Relaxed structures from a DFT study of Ru(CH3CH(CH2)CH3)F4 adsorbed on Al-terminated RuAl(100)

They can include metastable forms and reference structures, such as a clean host or a free molecule. Learned potentials proposed many of the starting structures, and made any amorphous part.

A slab (Al48C4F4H9Ru37), relaxed in rev-vdW-DF2 with the first 48 atoms held:
102
Lattice="10.7907 0 0 -4.1503 9.9606 0 0 0 27.5" pbc="T T F"
Al 0 0 6
Al 4.15 0.83 6
Al 8.3 1.66 6
Al 1.66 2.49 6
Al 5.81 3.32 6
Al -0.83 4.15 6
Al 3.32 4.98 6
Al 7.471 5.81 6
Al 0.83 6.64 6
Al 4.98 7.471 6
Al -1.66 8.3 6
Al 2.49 9.131 6
Ru 2.075 0.415 7.496
Ru 6.225 1.245 7.496
Ru -0.415 2.075 7.496
Ru 3.735 2.905 7.496
Ru 7.886 3.735 7.496
Ru 1.245 4.565 7.496
Ru 5.395 5.395 7.496
Ru -1.245 6.225 7.496
Ru 2.905 7.056 7.496
Ru 7.055 7.886 7.496
Ru 0.415 8.716 7.496
Ru 4.565 9.546 7.496
Al 0 0 8.993
Al 4.15 0.83 8.993
Al 8.3 1.66 8.993
Al 1.66 2.49 8.993
Al 5.81 3.32 8.993
Al -0.83 4.15 8.993
Al 3.32 4.98 8.993
Al 7.471 5.81 8.993
Al 0.83 6.64 8.993
Al 4.98 7.471 8.993
Al -1.66 8.3 8.993
Al 2.49 9.131 8.993
Ru 2.075 0.415 10.489
Ru 6.225 1.245 10.489
Ru -0.415 2.075 10.489
Ru 3.735 2.905 10.489
Ru 7.886 3.735 10.489
Ru 1.245 4.565 10.489
Ru 5.395 5.395 10.489
Ru -1.245 6.225 10.489
Ru 2.905 7.056 10.489
Ru 7.055 7.886 10.489
Ru 0.415 8.716 10.489
Ru 4.565 9.546 10.489
Al 4.148 0.828 11.977
Al 8.298 1.648 11.992
Al 1.655 2.483 11.969
Al 5.811 3.322 11.976
Al -0.834 4.143 11.969
Al 3.324 4.988 11.969
Al 7.47 5.808 11.976
Al 0.835 6.647 11.97
Al 4.982 7.483 11.992
Al -1.657 8.302 11.977
Al 2.501 9.137 11.993
Al 6.63 9.954 11.992
Ru 2.056 0.41 13.532
Ru 6.236 1.238 13.535
Ru -0.43 2.053 13.525
Ru 3.726 2.911 13.518
Ru 7.888 3.716 13.532
Ru 1.245 4.565 13.506
Ru 5.392 5.413 13.53
Ru -1.236 6.22 13.518
Ru 2.918 7.077 13.525
Ru 7.046 7.893 13.534
Ru 0.435 8.72 13.534
Ru 4.565 9.547 13.542
Al 4.149 0.833 14.786
Al 1.639 2.486 14.785
Al 5.808 3.32 14.785
Al -0.825 4.129 14.786
Al 3.315 5.001 14.784
Al 7.472 5.81 14.786
Al 0.851 6.643 14.787
Al -1.659 8.298 14.787
Al 8.3 1.65 14.974
Al 4.98 7.48 14.963
Al 2.501 9.135 14.978
Al 6.63 9.957 14.973
F 4.962 7.446 16.744
Ru 4.57 9.55 16.712
F 0.018 0.03 16.759
F 8.309 1.686 16.759
F 2.477 9.121 16.765
H 6.73 7.969 18.424
C 4.525 9.669 18.783
H 9.336 0.562 19.024
H 3.476 9.957 18.983
H 4.357 7.562 19.163
C 6.415 8.121 19.465
C 4.918 8.425 19.567
H 7.004 8.959 19.875
H 6.673 7.217 20.039
C 4.509 8.59 21.041
H 3.428 8.762 21.14
H 5.031 9.449 21.493
H 4.769 7.692 21.623

A slab (Al48C4F4H9Ru37), relaxed in rev-vdW-DF2 with the first 48 atoms held:
102
Lattice="10.7907 0 0 -4.1503 9.9606 0 0 0 27.5" pbc="T T F"
Al 0 0 6
Al 4.15 0.83 6
Al 8.3 1.66 6
Al 1.66 2.49 6
Al 5.81 3.32 6
Al -0.83 4.15 6
Al 3.32 4.98 6
Al 7.471 5.81 6
Al 0.83 6.64 6
Al 4.98 7.471 6
Al -1.66 8.3 6
Al 2.49 9.131 6
Ru 2.075 0.415 7.496
Ru 6.225 1.245 7.496
Ru -0.415 2.075 7.496
Ru 3.735 2.905 7.496
Ru 7.886 3.735 7.496
Ru 1.245 4.565 7.496
Ru 5.395 5.395 7.496
Ru -1.245 6.225 7.496
Ru 2.905 7.056 7.496
Ru 7.055 7.886 7.496
Ru 0.415 8.716 7.496
Ru 4.565 9.546 7.496
Al 0 0 8.993
Al 4.15 0.83 8.993
Al 8.3 1.66 8.993
Al 1.66 2.49 8.993
Al 5.81 3.32 8.993
Al -0.83 4.15 8.993
Al 3.32 4.98 8.993
Al 7.471 5.81 8.993
Al 0.83 6.64 8.993
Al 4.98 7.471 8.993
Al -1.66 8.3 8.993
Al 2.49 9.131 8.993
Ru 2.075 0.415 10.489
Ru 6.225 1.245 10.489
Ru -0.415 2.075 10.489
Ru 3.735 2.905 10.489
Ru 7.886 3.735 10.489
Ru 1.245 4.565 10.489
Ru 5.395 5.395 10.489
Ru -1.245 6.225 10.489
Ru 2.905 7.056 10.489
Ru 7.055 7.886 10.489
Ru 0.415 8.716 10.489
Ru 4.565 9.546 10.489
Al 0.001 0.002 11.975
Al 4.147 0.822 11.969
Al 8.304 1.668 11.969
Al 1.66 2.488 11.976
Al 5.815 3.327 11.97
Al -0.829 4.164 11.992
Al 3.324 4.982 11.976
Al 7.481 5.816 11.993
Al 0.819 6.634 11.992
Al 4.977 7.468 11.977
Al -1.662 8.289 11.992
Al 2.485 9.124 11.97
Ru 2.078 0.396 13.531
Ru 6.225 1.245 13.507
Ru -0.418 2.092 13.528
Ru 3.745 2.899 13.518
Ru 7.897 3.757 13.527
Ru 1.238 4.574 13.532
Ru 5.415 5.4 13.535
Ru -1.245 6.228 13.543
Ru 2.886 7.051 13.534
Ru 7.066 7.878 13.534
Ru 0.4 8.693 13.526
Ru 4.557 9.551 13.518
Al 10.789 0 14.785
Al 4.155 0.809 14.785
Al 8.296 1.681 14.785
Al 1.662 2.49 14.784
Al 5.831 3.323 14.788
Al 3.322 4.978 14.787
Al 4.979 7.473 14.786
Al 2.469 9.127 14.786
Al -0.828 4.16 14.953
Al 7.481 5.816 14.98
Al 0.82 6.636 14.978
Al -1.661 8.29 14.972
F -0.826 4.136 16.733
Ru -1.244 6.234 16.722
F 7.454 5.811 16.768
F 0.85 6.657 16.765
F -1.663 8.331 16.754
H 0.571 4.261 18.599
H 8.758 3.685 18.659
C -1.281 6.46 18.793
H -0.545 7.271 18.944
H -2.297 6.862 18.962
C 8.735 4.184 19.639
C 0.427 4.738 19.579
C -0.996 5.289 19.724
H 1.172 5.544 19.674
H 7.725 4.596 19.785
H 8.906 3.42 20.413
H 0.636 3.988 20.356
H -1.067 5.715 20.748

A slab (Al48C4F4H9Ru37), relaxed in rev-vdW-DF2 with the first 48 atoms held:
102
Lattice="10.7907 0 0 -4.1503 9.9606 0 0 0 27.5" pbc="T T F"
Al 0 0 6
Al 4.15 0.83 6
Al 8.3 1.66 6
Al 1.66 2.49 6
Al 5.81 3.32 6
Al -0.83 4.15 6
Al 3.32 4.98 6
Al 7.471 5.81 6
Al 0.83 6.64 6
Al 4.98 7.471 6
Al -1.66 8.3 6
Al 2.49 9.131 6
Ru 2.075 0.415 7.496
Ru 6.225 1.245 7.496
Ru -0.415 2.075 7.496
Ru 3.735 2.905 7.496
Ru 7.886 3.735 7.496
Ru 1.245 4.565 7.496
Ru 5.395 5.395 7.496
Ru -1.245 6.225 7.496
Ru 2.905 7.056 7.496
Ru 7.055 7.886 7.496
Ru 0.415 8.716 7.496
Ru 4.565 9.546 7.496
Al 0 0 8.993
Al 4.15 0.83 8.993
Al 8.3 1.66 8.993
Al 1.66 2.49 8.993
Al 5.81 3.32 8.993
Al -0.83 4.15 8.993
Al 3.32 4.98 8.993
Al 7.471 5.81 8.993
Al 0.83 6.64 8.993
Al 4.98 7.471 8.993
Al -1.66 8.3 8.993
Al 2.49 9.131 8.993
Ru 2.075 0.415 10.489
Ru 6.225 1.245 10.489
Ru -0.415 2.075 10.489
Ru 3.735 2.905 10.489
Ru 7.886 3.735 10.489
Ru 1.245 4.565 10.489
Ru 5.395 5.395 10.489
Ru -1.245 6.225 10.489
Ru 2.905 7.056 10.489
Ru 7.055 7.886 10.489
Ru 0.415 8.716 10.489
Ru 4.565 9.546 10.489
Al 4.146 0.828 11.976
Al 8.3 1.648 11.992
Al 1.654 2.483 11.97
Al 5.811 3.323 11.975
Al -0.833 4.142 11.97
Al 3.323 4.989 11.97
Al 7.47 5.807 11.976
Al 0.836 6.647 11.97
Al 4.981 7.483 11.992
Al -1.657 8.303 11.976
Al 2.501 9.136 11.992
Al 6.63 9.955 11.993
Ru 2.055 0.41 13.534
Ru 6.236 1.239 13.53
Ru -0.43 2.052 13.53
Ru 3.726 2.911 13.518
Ru 7.888 3.716 13.532
Ru 1.245 4.565 13.507
Ru 5.392 5.413 13.53
Ru -1.236 6.219 13.518
Ru 2.918 7.077 13.528
Ru 7.046 7.893 13.532
Ru 0.434 8.72 13.532
Ru 4.566 9.547 13.542
Al 4.15 0.833 14.784
Al 1.639 2.487 14.787
Al 5.808 3.32 14.784
Al -0.826 4.13 14.786
Al 3.316 5.001 14.787
Al 7.472 5.811 14.783
Al 0.85 6.644 14.788
Al -1.659 8.298 14.786
Al 8.298 1.65 14.974
Al 4.982 7.481 14.964
Al 2.499 9.138 14.972
Al 6.629 9.955 14.979
F 5 7.454 16.746
Ru 4.556 9.548 16.712
F 8.283 1.682 16.759
F 2.459 9.152 16.757
F -4.138 9.959 16.767
H 3.131 7.274 18.408
C 4.547 9.675 18.783
H 7.768 0.269 19.017
H 9.566 0.365 18.988
H 5.472 7.777 19.179
C 3.349 7.539 19.452
C 4.627 8.374 19.57
H 2.486 8.104 19.842
H 3.432 6.608 20.034
C 4.924 8.681 21.047
H 5.864 9.242 21.159
H 4.116 9.287 21.487
H 5.007 7.752 21.632
